Relaxed surfaces of La4Zn3Bi8 (I-42m)

Miller indices refer to the conventional cell with roughly a = 6.6 Å, c = 20.3 Å. A slab's termination, or an adsorbate's site, needn't be the most stable one. Unless it was free, the lattice is the bulk crystal's, which may come from another functional.

A (101) slab with O added as an adsorbate (32 Bi, 16 La, 1 O and 12 Zn atoms), relaxed in RPBE with the first 43 atoms held:
61
Lattice="6.6521 0 0 0 21.9472 0 0 0 28.3184" pbc="T T F"
Zn 2.206 0.26 5.615
Bi 4.916 21.144 7.65
Bi 1.581 10.131 7.738
La 1.528 19.868 7.716
La 4.886 9.02 7.818
Bi 3.364 5.881 8.105
Bi 6.461 5.923 8.119
Bi 0.018 16.773 8.079
Bi 3.125 16.814 8.087
Bi 1.611 1.946 8.517
Bi 4.926 12.727 8.535
La 4.956 2.877 9.026
La 1.62 13.808 9.045
Zn 3.225 21.925 9.8
Zn 6.615 21.938 9.788
Zn 3.205 10.948 9.911
Zn 6.62 10.937 9.936
La 1.617 7.933 10.439
La 4.931 18.925 10.352
Bi 1.609 19.729 10.939
Bi 4.94 8.762 11.014
Bi 3.245 15.982 11.243
Bi 6.608 15.96 11.241
Bi 3.294 4.991 11.251
Bi 6.577 5.011 11.262
Bi 4.902 1.121 11.926
La 1.579 2.036 12.001
Bi 1.565 12.162 12.019
La 4.892 12.998 12.028
Zn 3.186 9.987 12.937
Zn 6.512 20.918 12.882
La 4.905 6.921 13.818
La 1.566 17.906 13.791
Bi 4.891 18.743 13.799
Bi 1.576 7.836 13.892
Bi 3.251 3.946 14.556
Bi 6.62 3.967 14.567
Bi 3.282 14.944 14.577
Bi 6.571 14.922 14.575
Bi 1.614 0.195 14.805
Bi 4.935 11.175 14.879
La 4.944 1.024 15.379
La 1.605 11.979 15.467
Zn 3.291 19.977 15.872
Zn 6.528 19.968 15.895
Zn 6.448 8.969 16.005
Zn 3.447 8.888 16.086
La 1.601 6.059 16.793
La 4.934 17.14 16.762
Bi 4.944 6.541 17.225
Bi 1.592 18.182 17.275
Bi 0.043 3.048 17.699
Bi 3.121 3.012 17.677
Bi 0.01 14.26 17.692
Bi 3.084 14.32 17.721
La 1.559 21.848 18.002
Bi 1.649 9.693 18.086
Bi 4.903 20.787 18.082
La 4.84 11.315 18.372
Zn 5.937 8.334 18.972
O 5.194 9.883 19.784

A (101) slab with O added as an adsorbate (32 Bi, 16 La, 1 O and 12 Zn atoms), relaxed in RPBE with the first 43 atoms held:
61
Lattice="6.6521 0 0 0 21.9472 0 0 0 28.3184" pbc="T T F"
Zn 2.206 0.26 5.615
Bi 4.916 21.144 7.65
Bi 1.581 10.131 7.738
La 1.528 19.868 7.716
La 4.886 9.02 7.818
Bi 3.364 5.881 8.105
Bi 6.461 5.923 8.119
Bi 0.018 16.773 8.079
Bi 3.125 16.814 8.087
Bi 1.611 1.946 8.517
Bi 4.926 12.727 8.535
La 4.956 2.877 9.026
La 1.62 13.808 9.045
Zn 3.225 21.925 9.8
Zn 6.615 21.938 9.788
Zn 3.205 10.948 9.911
Zn 6.62 10.937 9.936
La 1.617 7.933 10.439
La 4.931 18.925 10.352
Bi 1.609 19.729 10.939
Bi 4.94 8.762 11.014
Bi 3.245 15.982 11.243
Bi 6.608 15.96 11.241
Bi 3.294 4.991 11.251
Bi 6.577 5.011 11.262
Bi 4.902 1.121 11.926
La 1.579 2.036 12.001
Bi 1.565 12.162 12.019
La 4.892 12.998 12.028
Zn 3.186 9.987 12.937
Zn 6.512 20.918 12.882
La 4.905 6.921 13.818
La 1.566 17.906 13.791
Bi 4.891 18.743 13.799
Bi 1.576 7.836 13.892
Bi 3.251 3.946 14.556
Bi 6.62 3.967 14.567
Bi 3.282 14.944 14.577
Bi 6.571 14.922 14.575
Bi 1.614 0.195 14.805
Bi 4.935 11.175 14.879
La 4.944 1.024 15.379
La 1.605 11.979 15.467
Zn 3.065 19.965 15.854
Zn 3.283 8.986 15.998
Zn 6.571 8.999 15.994
Zn 5.879 19.808 16.46
La 1.665 6.145 16.772
La 4.725 16.943 16.798
O 5.829 21.718 17.122
Bi 4.948 7.076 17.304
Bi 1.361 17.945 17.31
Bi 3.078 3.116 17.67
Bi 6.629 3.399 17.739
Bi 6.4 14.046 17.693
Bi 3.29 14.015 17.758
La 1.127 0.169 17.968
La 4.855 10.968 18.106
Bi 1.596 9.764 18.165
Bi 3.557 19.691 18.614
Zn 5.574 8.693 20.283

A (101) slab (32 Bi, 16 La and 12 Zn atoms), relaxed in RPBE with the first 43 atoms held:
60
Lattice="6.6521 0 0 0 21.9472 0 0 0 28.3184" pbc="T T F"
Zn 2.206 0.26 5.615
Bi 4.916 21.144 7.65
Bi 1.581 10.131 7.738
La 1.528 19.868 7.716
La 4.886 9.02 7.818
Bi 3.364 5.881 8.105
Bi 6.461 5.923 8.119
Bi 0.018 16.773 8.079
Bi 3.125 16.814 8.087
Bi 1.611 1.946 8.517
Bi 4.926 12.727 8.535
La 4.956 2.877 9.026
La 1.62 13.808 9.045
Zn 3.225 21.925 9.8
Zn 6.615 21.938 9.788
Zn 3.205 10.948 9.911
Zn 6.62 10.937 9.936
La 1.617 7.933 10.439
La 4.931 18.925 10.352
Bi 1.609 19.729 10.939
Bi 4.94 8.762 11.014
Bi 3.245 15.982 11.243
Bi 6.608 15.96 11.241
Bi 3.294 4.991 11.251
Bi 6.577 5.011 11.262
Bi 4.902 1.121 11.926
La 1.579 2.036 12.001
Bi 1.565 12.162 12.019
La 4.892 12.998 12.028
Zn 3.186 9.987 12.937
Zn 6.512 20.918 12.882
La 4.905 6.921 13.818
La 1.566 17.906 13.791
Bi 4.891 18.743 13.799
Bi 1.576 7.836 13.892
Bi 3.251 3.946 14.556
Bi 6.62 3.967 14.567
Bi 3.282 14.944 14.577
Bi 6.571 14.922 14.575
Bi 1.614 0.195 14.805
Bi 4.935 11.175 14.879
La 4.944 1.024 15.379
La 1.605 11.979 15.467
Zn 3.3 19.969 15.883
Zn 6.525 19.957 15.907
Zn 3.283 8.967 16.033
Zn 6.555 8.981 16.019
La 1.631 6.08 16.782
La 4.946 17.096 16.763
Bi 4.937 7.015 17.302
Bi 1.6 18.185 17.285
Bi 3.129 3.038 17.671
Bi 0.043 3.084 17.687
Bi 3.351 14.139 17.713
Bi 6.447 14.095 17.705
La 1.56 21.881 17.996
La 4.857 11.038 18.098
Bi 4.906 20.787 18.085
Bi 1.588 9.771 18.173
Zn 5.443 8.695 20.221
